Relaxed structures: amorphous SiO2/HfO2 with an oxide layer of 75% Li and 25% Ti

Each slab has the added oxide between SiO2 below and HfO2 above. Learned potentials melted, quenched and relaxed it. DFT then relaxed only its middle, for up to 12 steps.

A slab (Hf24Li6O103Si24Ti2), relaxed in r2SCAN:
159
Lattice="10.5 0 0 0 10.5 0 0 0 28" pbc="T T F"
O 2.996 5.014 5.19
O 5.246 6.572 5.531
O 5.366 3.873 5.591
Si 4.455 5.193 5.893
O 7.318 8.254 6.126
O 0.257 4.085 6.155
O 7.016 1.911 6.33
Si 1.819 4.564 6.258
O 10.146 8.079 6.48
Si 5.887 7.631 6.616
O 3.101 0.407 6.711
O 2.465 3.141 6.779
Si 5.922 2.995 6.851
O 1.563 6.036 6.921
O 4.772 8.794 6.869
Si 8.675 8.676 6.963
O 8.685 10.321 7.012
O 2.119 8.527 7.297
Si 8.118 1.306 7.364
Si 0.922 7.451 7.36
Si 3.418 9.474 7.444
Si 3.167 1.871 7.459
O 9.255 2.443 7.475
O 4.739 2.2 7.607
Si 10.026 3.853 7.608
O 4.248 5.209 7.551
O 6.521 4.073 7.942
O 9.201 5.213 8.008
O 6.17 6.789 7.989
O 8.483 7.932 8.389
Si 5.619 5.339 8.461
O 7.323 1.287 8.778
O 0.644 3.569 8.762
O 2.486 1.594 8.915
Si 9.276 6.598 8.907
O 0.328 7.123 8.854
O 3.622 9.763 9.047
Si 2.6 0.283 9.818
O 9.041 10.241 9.849
O 5.21 5.417 10.012
O 1.169 10.058 9.955
Si 7.516 0.297 10.07
O 2.664 4.777 10.083
O 3.303 7.35 10.173
Si 1.307 3.936 10.251
O 8.603 6.263 10.342
Li 1.52 7.877 10.328
O 6.482 9.568 10.303
Li 4.641 8.707 10.401
Si 3.726 5.896 10.66
Li 7.221 7.832 10.748
Si 10.291 10.112 10.876
O 0.181 4.857 10.964
O 3.263 0.666 11.205
O 1.665 2.741 11.32
O 10.401 8.513 11.362
O 7.338 0.959 11.55
Si 9.236 5.264 11.574
O 10.172 0.68 12.01
O 8.331 4.072 12.047
Si 2.724 1.859 12.203
Li 8.789 2.111 12.337
O 3.895 5.907 12.273
O 5.457 8.364 12.255
O 8.029 8.595 12.383
Ti 6.568 9.917 12.465
Si 9.488 8.003 12.634
O 4.054 2.715 12.68
O 9.492 6.39 12.726
O 5.059 0.383 13.183
Li 6.964 4.094 13.282
O 2.111 1.046 13.462
Hf 4.464 7.326 13.563
Li 0.224 0.948 13.71
O 2.604 8.368 13.65
Si 4.981 1.932 13.799
O 10.298 8.53 13.93
O 7.491 10.435 14.122
O 6.452 2.47 14.209
O 9.222 2.187 14.424
Si 1.267 8.224 14.565
O 5.521 6.042 14.66
Hf 3.339 10.371 14.766
O 4.829 8.96 14.991
O 4.107 1.665 15.113
Ti 7.596 1.175 15.29
O 1.24 6.874 15.409
O 1.38 9.57 15.532
Si 9.616 3.131 15.68
O 10.05 4.674 15.754
O 0.361 2.333 16.389
O 8.251 3.022 16.581
Hf 5.47 5.856 16.607
O 9.024 0.253 16.719
O 6.51 0.385 16.688
O 4.435 4.175 16.776
O 6.676 7.578 16.79
O 9.346 7.557 16.838
O 3.626 10.369 16.787
O 4.1 7.322 16.903
Hf 0.29 6.056 16.995
Hf 5.369 9.145 17.003
Hf 10.416 9.301 17.102
Si 0.519 1.866 17.904
O 1.206 7.926 17.946
O 1.028 0.304 18.037
O 1.943 5.401 17.983
O 6.979 5.425 18.048
Hf 7.991 7.374 18.332
Hf 7.825 0.351 18.422
O 1.91 2.483 18.421
Hf 3.397 3.94 18.373
Hf 3.07 0.586 18.518
Hf 8.032 3.766 18.47
Hf 2.959 7.238 18.507
O 9.496 5.625 18.736
O 6.782 9.154 18.667
O 9.738 2.208 18.842
O 4.291 2.094 18.937
O 7.064 2.153 18.852
O 4.034 9.152 18.898
O 9.363 9.207 18.885
O 4.318 5.68 18.997
O 3.087 0.407 20.583
O 8.338 0.407 20.572
O 3.088 3.886 20.581
O 8.339 3.884 20.573
O 3.1 7.396 20.578
O 8.351 7.396 20.568
O 0.368 0.398 20.778
O 5.616 0.398 20.777
O 0.368 3.891 20.779
O 5.617 3.891 20.777
O 0.379 7.394 20.769
O 5.627 7.395 20.765
Hf 4.5 2.145 21.069
Hf 9.751 2.143 21.062
Hf 4.512 5.644 21.059
Hf 9.764 5.642 21.055
Hf 4.511 9.145 21.061
Hf 9.764 9.145 21.053
Hf 1.842 0.395 22.169
Hf 7.095 0.396 22.161
Hf 1.843 3.891 22.168
Hf 7.095 3.891 22.161
Hf 1.849 7.393 22.162
Hf 7.101 7.394 22.153
O 8.388 2.145 22.541
O 3.146 5.643 22.532
O 8.396 5.643 22.524
O 3.145 9.146 22.533
O 8.396 9.147 22.522
O 0.694 2.143 22.591
O 3.138 2.146 22.55
O 5.947 2.145 22.59
O 0.705 5.647 22.586
O 5.956 5.649 22.582
O 0.704 9.141 22.585
O 5.957 9.142 22.583

A slab (Hf24Li6O103Si24Ti2), relaxed in r2SCAN:
159
Lattice="10.5 0 0 0 10.5 0 0 0 28" pbc="T T F"
O 10.183 8.895 5.256
O 0.717 1.18 5.479
O 9.416 6.224 5.527
O 10.373 3.712 5.605
O 7.665 4.291 5.876
O 4.187 0.811 5.974
O 5.076 3.48 6.019
Si 9.2 7.764 6.022
Si 0.645 10.102 5.951
O 7.568 8.087 6.076
O 2.205 9.547 6.107
O 2.51 2.918 6.156
Si 9.216 4.729 6.181
Si 0.905 2.618 6.282
O 4.89 8.663 6.429
Si 3.995 2.358 6.548
Si 6.223 4.49 6.624
O 5.842 6.102 6.586
Si 3.746 9.859 6.647
Si 6.169 7.696 6.884
O 10.27 10.38 7.284
O 9.73 7.758 7.557
O 9.373 4.705 7.811
O 0.59 2.769 7.902
O 4.166 2.169 8.168
O 6.368 3.982 8.152
Si 9.988 9.17 8.298
O 3.679 10.112 8.267
O 6.127 0.39 8.449
O 6.428 7.874 8.508
Si 10.389 3.931 8.823
Si 4.596 0.791 8.93
O 0.977 9.071 8.918
O 8.571 9.499 8.975
Si 7.436 0.097 9.414
O 1.02 4.937 9.41
Si 6.127 4.256 9.729
O 5.557 5.747 9.838
O 8.047 1.528 9.871
Si 6.06 7.272 9.981
O 9.957 3.148 10.162
O 4.253 0.877 10.487
O 7.546 4.055 10.47
Si 1.117 8.573 10.502
O 5.107 3.307 10.566
O 1.695 7.066 10.716
O 6.758 10.01 10.732
Si 8.494 2.787 10.794
O 4.871 8.006 10.832
Si 0.982 5.606 10.91
O 7.398 7.29 10.888
O 10.072 8.579 11.03
O 9.873 5.854 11.237
Li 1.092 2.811 11.389
Si 4.641 2.079 11.508
O 1.914 9.565 11.5
Ti 8.986 7.332 11.718
O 1.437 4.628 12.088
Si 6.721 0.035 12.257
O 3.316 2.533 12.331
O 8.776 2.673 12.349
O 5.883 1.481 12.403
Si 4.923 8.128 12.455
O 8.216 0.113 12.799
O 5.805 9.392 12.912
O 0.766 1.632 12.965
Li 10.1 4.165 13.002
O 5.547 6.8 13.117
Si 2.298 9.478 13.091
O 3.449 8.294 13.174
Si 2.3 1.823 13.504
O 9.131 7.288 13.529
O 3.008 0.354 13.563
Li 2.822 4.377 13.719
Hf 9.274 1.425 13.95
O 1.114 9.215 14.149
O 6.94 4.069 14.519
O 2.319 2.801 14.737
O 9.659 3.306 14.712
Hf 5.967 5.751 14.706
Li 6.107 2.364 14.879
O 4.218 4.873 15.007
Si 8.674 7.609 15.041
O 7.605 1.141 15.141
Li 3.969 8.066 15.132
O 7.635 8.825 15.078
O 4.947 9.712 15.303
O 7.835 6.302 15.551
Li 0.745 2.731 15.713
Ti 6.62 10.156 15.786
O 10.202 0.762 15.901
Hf 8.418 4.229 15.95
O 9.899 7.983 16.055
Hf 0.882 9.591 16.138
O 5.265 6.789 16.432
O 2.714 8.616 16.411
O 5.447 1.314 16.592
O 9.992 5.374 16.587
O 2.287 0.645 16.823
O 2.217 5.869 16.919
Hf 4.202 4.99 17.011
Hf 4.095 10.194 17.104
O 6.119 4.164 17.187
O 8.622 2.901 17.327
Si 0.816 5.159 17.436
O 6.179 9.41 17.486
O 1.129 3.583 17.58
O 8.827 9.622 17.828
Hf 9.198 1.131 17.918
O 3.834 3.387 18.099
O 0.791 8.739 18.108
Hf 5.798 2.401 18.198
Hf 2.424 7.585 18.223
Hf 9.392 7.842 18.2
Hf 2.27 2.065 18.294
Hf 5.777 7.643 18.259
O 7.618 6.849 18.593
O 3.995 8.783 18.586
O 0.572 6.187 18.728
O 4.135 6.248 18.718
O 4.084 1.024 18.767
O 0.51 1.105 18.782
O 7.366 1.18 18.788
O 2.294 2.294 20.397
O 5.793 2.291 20.397
O 9.3 2.296 20.398
O 2.293 7.543 20.395
O 5.797 7.54 20.393
O 9.305 7.546 20.396
O 2.291 5.016 20.593
O 5.793 5.013 20.59
O 9.294 5.016 20.59
O 2.295 10.266 20.596
O 5.794 10.264 20.59
O 9.296 10.266 20.595
Hf 0.545 0.881 20.883
Hf 4.044 0.88 20.882
Hf 7.544 0.878 20.882
Hf 0.543 6.133 20.879
Hf 4.042 6.128 20.875
Hf 7.543 6.128 20.877
Hf 2.29 3.543 21.982
Hf 5.791 3.542 21.982
Hf 9.294 3.545 21.982
Hf 2.295 8.792 21.982
Hf 5.794 8.79 21.98
Hf 9.297 8.794 21.984
O 4.045 7.495 22.349
O 7.545 7.497 22.349
O 4.042 2.247 22.355
O 7.54 2.247 22.353
O 0.544 2.252 22.355
O 0.54 4.694 22.408
O 4.042 4.688 22.403
O 7.542 4.689 22.404
O 0.544 7.5 22.356
O 0.546 9.942 22.412
O 4.046 9.937 22.407
O 7.542 9.938 22.408

A slab (Hf24Li6O103Si24Ti2), relaxed in r2SCAN:
159
Lattice="10.5 0 0 0 10.5 0 0 0 28" pbc="T T F"
O 1.71 0.561 5.335
O 2.025 3.406 5.462
O 2.77 6.049 5.725
O 9.518 6.581 5.714
O 8.828 3.955 5.773
O 4.935 7.755 5.838
O 2.35 8.626 5.843
O 10.242 9.147 5.809
Si 1.447 2 6.056
O 10.325 1.927 6.178
Si 1.227 9.735 6.178
O 7.623 1.511 6.283
Si 3.375 7.465 6.293
Si 2.111 4.739 6.438
O 7.717 8.217 6.389
Si 9.323 7.994 6.497
Si 8.882 2.516 6.55
Si 9.522 5.212 6.557
Si 6.15 8.318 6.809
O 0.576 4.932 6.937
O 5.924 9.937 6.902
Si 6.875 0.625 7.449
O 2.175 1.933 7.513
O 3.033 4.495 7.734
O 1.116 10.161 7.768
O 8.635 5.38 7.925
O 3.365 7.484 7.918
O 9.944 7.774 8.003
O 8.842 2.826 8.148
O 5.944 7.46 8.189
O 8.086 10.448 8.294
O 5.98 1.523 8.442
Si 1.67 0.915 8.665
Li 9.68 0.071 8.946
Si 8.258 4.146 8.9
Si 4.543 7.228 9.008
O 6.67 3.954 9.123
Si 3.247 4.508 9.321
Li 7.696 7.44 9.258
O 2.934 0.23 9.474
Si 5.678 2.69 9.469
Si 0.13 7.91 9.494
O 0.485 1.332 9.611
O 4.16 3.215 9.641
O 4.181 5.806 9.689
O 1.625 8.432 9.733
O 4.309 8.471 10.012
O 1.788 4.438 10.078
O 0.085 6.426 10.061
O 9.437 4.118 10.21
Si 2.913 9.3 10.237
O 9.614 8.871 10.322
Li 9.652 1.963 10.608
Si 0.331 4.965 10.623
O 7.488 6.44 10.712
O 6.093 2.004 10.839
O 8.553 0.454 11.473
Si 8.999 9.416 11.746
O 2.779 9.463 11.832
Ti 6.72 0.809 11.967
Si 7.156 7.01 12.148
O 7.611 8.668 12.118
O 0.485 5.076 12.274
O 5.52 6.927 12.443
O 5.272 10.263 12.39
O 2.926 6.183 12.888
O 10.11 9.3 12.921
Si 3.855 9.769 13.008
O 7.054 2.11 13.09
Li 8.814 4.886 13.338
Si 1.42 5.846 13.431
O 7.913 6.451 13.453
Si 4.338 6.826 13.53
O 3.18 0.575 13.774
O 3.98 8.39 13.906
O 0.617 7.148 13.961
Si 0.036 8.628 14.336
Li 3.674 4.133 14.434
O 4.87 2.638 14.703
O 1.624 4.839 14.694
O 4.748 5.794 14.742
Si 4.109 1.245 14.916
O 8.563 3.862 14.95
Li 7.655 7.594 14.924
O 8.453 0.87 15.021
Hf 7.155 2.345 14.988
O 5.247 0.129 15.145
O 1.236 9.431 15.137
O 9.31 8.623 15.409
O 3.192 1.259 16.351
O 6.966 6.344 16.537
O 6.613 3.807 16.591
O 3.411 3.935 16.593
Hf 8.449 4.913 16.616
O 6.85 9.03 16.629
Hf 8.545 10.249 16.606
Hf 1.726 5.102 16.716
O 10.276 5.906 16.66
O 3.237 6.478 16.696
Ti 1.688 10.119 16.742
O 10.488 0.573 16.808
O 6.798 1.184 16.834
Hf 5.039 5.179 16.758
O 3.404 9.311 16.927
Hf 5.245 10.163 17.091
O 1.307 3.411 17.831
O 8.768 3.361 17.902
O 1.276 8.677 17.896
Hf 3.289 2.443 18.09
Hf 10.353 2.001 18.215
Hf 10.254 7.311 18.193
Hf 6.94 7.603 18.154
Hf 3.31 7.723 18.205
O 8.78 8.636 18.16
Hf 6.763 2.518 18.268
O 5.004 3.53 18.437
O 5.108 6.206 18.526
O 5.184 8.664 18.515
O 8.588 0.9 18.626
O 1.719 0.957 18.617
O 4.984 1.013 18.62
O 8.525 6.105 18.641
O 1.59 6.193 18.63
O 3.332 2.075 20.282
O 6.832 2.082 20.288
O 10.326 2.079 20.276
O 3.341 7.323 20.278
O 6.847 7.33 20.282
O 10.331 7.325 20.273
O 3.337 4.796 20.478
O 6.836 4.803 20.485
O 10.336 4.797 20.474
O 3.339 10.048 20.47
O 6.837 10.052 20.477
O 10.334 10.051 20.467
Hf 1.585 0.663 20.756
Hf 5.087 0.666 20.768
Hf 8.585 0.67 20.762
Hf 1.586 5.91 20.76
Hf 5.087 5.914 20.767
Hf 8.589 5.918 20.764
Hf 3.333 3.325 21.87
Hf 6.834 3.332 21.874
Hf 10.332 3.326 21.866
Hf 3.338 8.577 21.86
Hf 6.842 8.58 21.866
Hf 10.337 8.579 21.856
O 1.577 2.029 22.231
O 5.08 2.032 22.244
O 8.585 2.037 22.24
O 1.587 7.282 22.226
O 5.092 7.283 22.237
O 8.597 7.286 22.239
O 1.584 4.473 22.294
O 5.081 4.476 22.298
O 8.586 4.48 22.295
O 1.588 9.723 22.281
O 5.087 9.723 22.29
O 8.59 9.73 22.288

A slab (Hf24Li6O103Si24Ti2), relaxed in r2SCAN:
159
Lattice="10.5 0 0 0 10.5 0 0 0 28" pbc="T T F"
O 8.546 9.016 5.305
O 9.991 1.163 5.502
O 8.214 6.169 5.535
O 1.482 3.083 5.931
O 9.409 3.753 5.948
O 6.736 4.058 6.131
Si 7.879 7.685 6.069
Si 9.007 10.452 6.057
O 2.165 5.665 6.214
O 6.249 7.796 6.224
O 7.59 0.715 6.274
Si 10.462 2.546 6.292
Si 8.198 4.75 6.378
O 3.49 7.952 6.518
O 4.088 3.887 6.551
Si 2.477 4.132 6.699
O 5.176 10.099 6.74
Si 4.969 8.501 6.962
Si 2.273 7.023 7.112
Si 5.566 3.624 7.18
O 0.841 7.789 7.162
Si 6.334 0.602 7.292
O 9.816 9.944 7.382
O 5.664 2.043 7.492
O 8.616 7.689 7.507
O 10.492 2.224 7.874
Si 10.016 8.405 7.883
O 8.33 4.993 7.995
O 2.137 4.033 8.284
O 5.89 4.426 8.578
O 2.608 6.528 8.637
O 4.992 8.235 8.551
O 6.987 0.029 8.657
Si 0.087 1.48 9.299
Si 7.31 4.896 9.259
O 0.985 0.112 9.423
Si 2.308 5.175 9.443
O 10.256 8.061 9.414
O 9.082 1.194 9.8
O 4.378 0.16 9.852
Si 4.375 9.02 9.876
Si 7.767 0.292 10.049
O 2.768 8.721 10.119
O 7.201 6.25 10.167
O 0.806 2.465 10.333
O 7.856 3.737 10.255
O 0.918 5.095 10.316
O 3.486 5.027 10.545
O 8.349 9.377 10.647
Si 1.691 9.819 10.667
O 3.796 2.551 10.799
Si 9.658 8.484 10.829
O 6.733 0.873 11.081
Si 3.933 1.01 11.196
O 5.227 8.661 11.203
Si 0.741 3.765 11.261
O 2.486 0.342 11.633
O 9.197 7.144 11.645
O 0.484 9.103 11.564
Si 3.56 3.881 11.724
Si 7.691 6.481 11.704
Si 8.259 3.615 11.828
O 9.849 3.747 12.034
O 1.99 3.743 12.303
O 4.817 0.939 12.548
O 7.679 5.038 12.46
O 7.695 2.367 12.602
O 6.759 7.342 12.682
Si 5.84 8.706 12.712
Si 6.488 1.13 12.764
O 4.596 4.115 12.88
Li 0.017 7.123 13.031
O 6.82 9.953 13.167
Li 6.042 5.025 13.459
O 4.67 8.466 13.813
O 10.132 5.543 14.164
O 6.331 1.689 14.346
O 9.541 8.278 14.347
O 2.651 5.605 14.4
Li 8.358 9.784 14.711
Li 4.219 3.935 14.811
Hf 3.936 6.939 14.944
Li 4.598 0.062 15.101
O 5.406 5.681 15.149
O 0.848 2.496 15.249
Hf 1.107 4.57 15.213
Li 1.396 0.582 15.318
Ti 9.577 6.844 15.321
O 3.027 0.148 16.123
O 8.551 0.632 16.246
Hf 6.907 1.921 16.186
O 0.73 6.612 16.161
O 8.066 6.48 16.337
O 5.939 0.156 16.426
O 5.312 3.317 16.623
O 2.55 3.713 16.605
O 7.834 3.76 16.715
O 3.237 7.415 16.674
Hf 6.292 5.177 16.931
O 0.074 4.174 16.957
Ti 0.861 2.443 17.125
O 0.66 0.487 17.247
O 6.013 7.212 17.595
O 9.668 8.597 17.747
Hf 2.705 0.114 17.99
Hf 9.215 0.273 18.037
Hf 3.775 3.401 18.107
Hf 0.854 7.196 18.058
Hf 8.079 7.364 18.209
Hf 5.811 0.056 18.329
O 4.409 1.485 18.343
Hf 9.06 4.127 18.279
O 4.727 5.183 18.292
O 9.843 2.239 18.372
Hf 4.135 7.184 18.408
O 7.28 1.561 18.498
O 9.788 6.042 18.533
O 4.346 9.224 18.497
O 2.07 2.129 18.65
O 7.393 5.387 18.767
O 2.175 5.868 18.762
O 1.821 8.879 18.75
O 7.383 9.235 18.776
O 3.348 0.276 20.376
O 8.6 0.278 20.385
O 3.347 3.78 20.378
O 8.597 3.781 20.385
O 3.349 7.278 20.376
O 8.6 7.277 20.384
O 0.821 0.283 20.576
O 6.072 0.285 20.575
O 0.819 3.783 20.573
O 6.072 3.784 20.576
O 0.821 7.282 20.575
O 6.073 7.284 20.578
Hf 1.935 2.034 20.86
Hf 7.187 2.034 20.868
Hf 1.936 5.532 20.861
Hf 7.187 5.533 20.87
Hf 1.937 9.032 20.861
Hf 7.188 9.034 20.869
Hf 4.599 0.282 21.961
Hf 9.852 0.282 21.968
Hf 4.6 3.782 21.962
Hf 9.852 3.782 21.967
Hf 4.6 7.282 21.963
Hf 9.852 7.282 21.967
O 3.305 2.031 22.331
O 8.556 2.034 22.341
O 3.307 5.534 22.333
O 8.557 5.534 22.343
O 3.307 9.03 22.334
O 8.558 9.03 22.342
O 0.498 2.034 22.389
O 5.746 2.033 22.389
O 0.5 5.532 22.387
O 5.747 5.532 22.39
O 0.499 9.034 22.388
O 5.746 9.035 22.389

A slab (Hf24Li6O103Si24Ti2), relaxed in r2SCAN:
159
Lattice="10.5 0 0 0 10.5 0 0 0 28" pbc="T T F"
O 1.194 2.421 5.389
O 9.444 0.815 5.748
O 3.773 2.955 5.814
O 1.853 4.984 5.771
O 1.628 7.661 5.867
O 5.391 8.342 6.023
O 7.312 9.922 6.048
Si 2.246 3.444 6.107
O 3.962 6.274 6.093
O 5.031 0.62 6.163
Si 0.433 1.247 6.211
O 1.341 10.381 6.168
O 9.752 8.802 6.337
Si 2.404 6.354 6.462
O 6.418 5.698 6.594
Si 0.856 8.887 6.605
Si 5.823 9.786 6.636
Si 8.786 10.09 6.6
Si 4.861 2.137 6.721
O 6.269 3.005 6.733
Si 5.295 6.881 6.736
Si 6.443 4.4 7.586
O 0.125 1.775 7.714
O 2.088 3.343 7.706
O 2.34 6.485 8.091
O 1.108 8.76 8.203
O 8.699 10.322 8.216
O 4.353 1.982 8.272
O 5.27 7.155 8.338
O 5.719 9.681 8.265
O 5.158 4.375 8.582
O 7.704 4.504 8.617
Si 0.986 2.712 8.694
Si 1.553 7.498 9.104
O 7.579 8.159 9.238
Si 5.941 8.342 9.194
O 0.121 3.906 9.341
O 0.076 6.67 9.304
Si 5.023 2.972 9.424
Si 8.578 9.381 9.485
O 1.595 1.838 9.915
O 6.614 2.763 10.072
Si 10.316 5.289 10.144
Si 7.354 4.408 10.243
O 2.227 7.635 10.534
O 5.394 8.42 10.685
O 4.301 2.85 10.842
O 8.864 4.868 10.796
O 9.171 9.749 10.821
O 6.268 5.16 11.077
Si 1.025 1.563 11.442
O 0.764 5.584 11.467
O 10.021 2.009 11.585
O 6.098 0.186 11.651
Li 4.539 5.02 11.826
O 1.188 10.455 11.801
Ti 5.674 1.943 11.94
Si 1.728 6.87 11.929
Li 8.837 0.692 11.974
Li 9.903 3.743 12.142
Si 5.794 9.137 12.098
O 1.943 2.44 12.504
O 2.995 6.289 12.7
O 7.146 8.525 12.747
O 0.936 8.006 12.775
O 7.043 2.65 12.868
O 4.321 1.515 13.1
O 4.507 8.905 13.08
Si 0.601 9.582 13.079
O 9.498 9.657 13.402
Li 3.248 10.425 13.351
O 3.937 4.048 13.526
Si 3.177 2.61 13.558
O 9.332 3.801 13.77
Si 8.086 9.073 14.01
Si 7.874 3.348 14.126
Li 6.884 6.366 14.295
O 1.405 10.274 14.282
Ti 3.114 5.463 14.516
Li 0.246 3.208 14.724
Si 4.295 8.515 14.725
O 7.327 10.324 14.67
O 7.012 4.538 14.838
O 1.661 4.603 14.865
O 2.691 2.192 15.037
O 8.223 7.82 15.03
O 2.982 7.534 15.127
O 5.562 7.618 15.138
O 3.799 9.995 15.202
O 7.924 2.329 15.409
Hf 2.171 0.422 16.1
O 3.8 5.133 16.236
Hf 7.066 0.707 16.484
O 0.518 2.457 16.533
O 0.655 9.256 16.611
O 5.672 2.303 16.668
Hf 7.141 3.84 16.817
Hf 7.129 7.836 16.785
O 5.862 9.474 16.831
Hf 2.101 3.838 16.909
O 6.488 5.845 16.993
O 1.119 5.869 16.989
Hf 1.982 7.738 16.996
O 8.281 9.751 17.284
O 2.877 1.878 17.493
O 8.935 4.356 17.597
O 2.887 9.659 17.575
O 8.05 1.941 17.838
O 8.846 7.342 17.877
Hf 4.784 5.72 18.133
O 3.567 7.333 18.12
Hf 9.928 2.4 18.207
Hf 9.941 9.265 18.21
Hf 4.587 2.379 18.346
Hf 10.095 5.827 18.286
Hf 4.656 9.222 18.362
O 3.451 4.162 18.456
O 0.258 0.582 18.715
O 0.727 3.997 18.749
O 5.997 3.993 18.704
O 5.982 7.628 18.744
O 5.535 0.58 18.803
O 0.748 7.663 18.778
O 4.708 2.325 20.419
O 9.958 2.326 20.417
O 4.707 5.828 20.417
O 9.957 5.828 20.416
O 4.706 9.325 20.416
O 9.957 9.328 20.415
O 1.986 2.319 20.613
O 7.235 2.321 20.614
O 1.985 5.818 20.613
O 7.236 5.818 20.615
O 1.985 9.319 20.613
O 7.235 9.319 20.612
Hf 0.872 0.569 20.902
Hf 6.122 0.569 20.9
Hf 0.873 4.069 20.901
Hf 6.123 4.071 20.902
Hf 0.873 7.569 20.899
Hf 6.122 7.569 20.901
Hf 3.458 2.318 22.003
Hf 8.709 2.32 22.003
Hf 3.458 5.819 22.002
Hf 8.709 5.819 22.001
Hf 3.458 9.318 22.001
Hf 8.708 9.319 22.002
O 2.313 0.568 22.427
O 4.754 0.571 22.373
O 7.563 0.569 22.425
O 10.004 0.574 22.375
O 2.312 4.068 22.427
O 4.753 4.073 22.374
O 7.563 4.069 22.43
O 10.004 4.074 22.371
O 2.313 7.568 22.425
O 4.753 7.574 22.374
O 7.564 7.569 22.426
O 10.004 7.574 22.372

A slab (Hf24Li6O103Si24Ti2), relaxed in r2SCAN:
159
Lattice="10.5 0 0 0 10.5 0 0 0 28" pbc="T T F"
O 4.05 3.231 5.305
O 6.595 4.036 5.377
O 1.349 4.02 5.557
O 7.47 6.649 5.568
O 6.12 1.372 5.714
O 5.039 7.69 5.723
O 3.249 5.728 5.787
Si 5.555 2.891 5.889
O 6.96 9.418 5.924
Si 2.902 4.169 6.037
O 9.084 4.483 5.976
Si 7.578 5.099 6.141
Si 6.583 7.89 6.204
O 8.576 0.774 6.396
Si 0.034 3.964 6.542
Si 3.808 7.034 6.552
Si 7.029 0.372 6.65
O 2.605 8.134 6.661
O 0.008 2.388 6.929
O 0.534 10.145 6.893
Si 9.966 0.881 7.206
O 5.448 2.96 7.496
Si 1.488 8.949 7.547
O 2.979 3.756 7.628
O 0.316 5.029 7.733
O 6.995 5.216 7.677
O 6.71 7.757 7.828
O 4.504 6.445 7.925
O 0.514 7.755 8.103
O 6.599 0.377 8.275
Si 6.077 6.374 8.395
Si 4.164 3.02 8.453
O 2.411 9.719 8.633
O 9.461 0.794 8.736
Si 0.559 6.25 8.744
O 3.743 1.508 8.861
Si 2.665 0.513 9.58
O 9.642 6.256 9.557
O 1.86 6.099 9.692
Si 6.47 0.184 9.84
O 1.248 1.253 9.792
O 4.337 3.879 9.798
O 6.524 6.302 9.96
O 5.21 9.698 10.098
Si 10.198 0.968 10.174
O 7.706 9.835 10.376
O 6.395 1.655 10.555
Ti 8.274 6.298 10.667
O 9.466 2.267 10.793
O 3.43 7.892 10.977
O 10.086 10.055 11.048
Si 2.446 6.609 11.124
O 3.063 10.431 11.088
Si 3.847 3.937 11.342
Si 4.242 9.274 11.311
O 8.558 4.748 11.539
O 2.443 3.16 11.581
Si 8.65 9.405 11.596
O 3.53 5.506 11.711
O 8.655 7.776 11.666
Si 9.091 3.287 11.987
Si 6.228 2.199 12.096
O 1.219 6.904 12.127
Li 1.31 10.05 12.073
O 5.166 3.448 12.164
O 0.961 1.127 12.645
O 7.722 2.671 12.716
O 4.999 8.984 12.713
Si 1.409 2.602 12.772
Li 4.506 7.014 12.836
O 5.626 0.99 12.921
O 10.46 3.51 12.868
O 8.146 10.002 12.985
Hf 6.424 10.047 14.042
O 2.301 2.886 14.092
Hf 1.05 6.819 14.135
O 3.105 7.221 14.059
O 9.518 6.391 14.681
Li 7.898 2.703 14.82
O 7.283 8.106 14.873
O 7.033 5.384 15.021
O 1.424 5.112 15.051
O 6.761 1.221 15.245
Si 8.006 6.686 15.186
O 1.076 8.428 15.25
Si 2.425 3.863 15.348
Li 10.052 4.527 15.429
O 3.973 4.25 15.593
Hf 3.597 8.241 15.639
O 5.256 9.419 15.632
O 9.102 3.088 16.254
Hf 5.6 4.909 16.421
O 5.062 6.933 16.4
Li 0.049 1.771 16.558
O 1.781 3.1 16.622
O 2.796 9.923 16.73
O 7.982 6.875 16.877
Ti 6.62 1.394 17.048
O 2.503 7.177 16.991
O 7.57 10.139 17.038
Hf 6.476 8.423 17.091
O 6.61 3.291 17.212
Hf 1.097 8.877 17.222
O 10.412 10.482 17.213
O 5.084 1.02 17.837
Hf 8.687 3.399 18.166
O 10.198 4.947 18.179
O 4.947 5.213 18.301
O 4.842 8.6 18.338
O 10.121 8.271 18.446
Hf 1.417 3.367 18.529
Hf 3.7 6.736 18.524
Hf 8.944 10.166 18.499
Hf 3.604 10.391 18.516
O 10.311 2.277 18.553
Hf 9.073 6.55 18.597
O 7.79 1.502 18.785
O 2.465 1.61 19.012
O 7.714 5.091 19.028
O 2.343 5.154 19.046
O 7.637 8.496 18.96
O 2.314 8.74 19.029
Li 5.062 3.562 19.222
O 8.911 3.348 20.645
O 3.659 6.845 20.644
O 8.909 6.846 20.638
O 3.664 10.35 20.649
O 8.913 10.351 20.643
O 3.662 3.347 20.65
O 1.132 3.348 20.844
O 6.381 3.345 20.843
O 1.128 6.848 20.833
O 6.379 6.847 20.832
O 1.135 10.35 20.843
O 6.381 10.346 20.84
Hf 2.248 1.599 21.134
Hf 7.497 1.597 21.127
Hf 2.245 5.099 21.128
Hf 7.495 5.097 21.121
Hf 2.245 8.597 21.125
Hf 7.495 8.596 21.12
Hf 4.909 3.346 22.235
Hf 10.157 3.347 22.233
Hf 4.909 6.844 22.228
Hf 10.156 6.847 22.225
Hf 4.91 10.344 22.234
Hf 10.159 10.346 22.23
O 3.611 1.6 22.614
O 8.86 1.599 22.605
O 3.61 5.1 22.605
O 6.053 5.098 22.649
O 8.858 5.102 22.601
O 0.803 8.594 22.65
O 3.612 8.595 22.6
O 6.055 8.593 22.65
O 8.861 8.598 22.595
O 0.802 1.598 22.657
O 6.054 1.594 22.654
O 0.801 5.1 22.651
